Relaxed crystal structures

SrGe7N10 (Pc), relaxed in r2SCAN:
{"group": "Pc", "cell": {"a": 7.207, "b": 7.114, "c": 10.16, "beta": 105.74}, "sites": [["Sr", "2a", -0.0073, 0.0272, -0.0067], ["Ge", "2a", 0.0631, 0.3737, 0.3221], ["Ge", "2a", 0.2481, 0.3642, 0.641], ["Ge", "2a", 0.3714, 0.0293, 0.3081], ["Ge", "2a", 0.428, 0.3696, 0.9458], ["Ge", "2a", 0.5663, 0.0281, 0.6181], ["Ge", "2a", 0.6172, 0.3782, 0.2503], ["Ge", "2a", 0.8031, 0.3935, 0.5598], ["N", "2a", 0.0265, 0.3742, 0.5], ["N", "2a", 0.1455, 0.1422, 0.2944], ["N", "2a", 0.2057, 0.4131, 0.8093], ["N", "2a", 0.3424, 0.1262, 0.6546], ["N", "2a", 0.4147, 0.4602, 0.1108], ["N", "2a", 0.4614, 0.1162, 0.9627], ["N", "2a", 0.5993, 0.1253, 0.2735], ["N", "2a", 0.6286, 0.5, 0.9096], ["N", "2a", 0.7745, 0.1562, 0.6116], ["N", "2a", 0.8336, 0.4165, 0.1908]]}
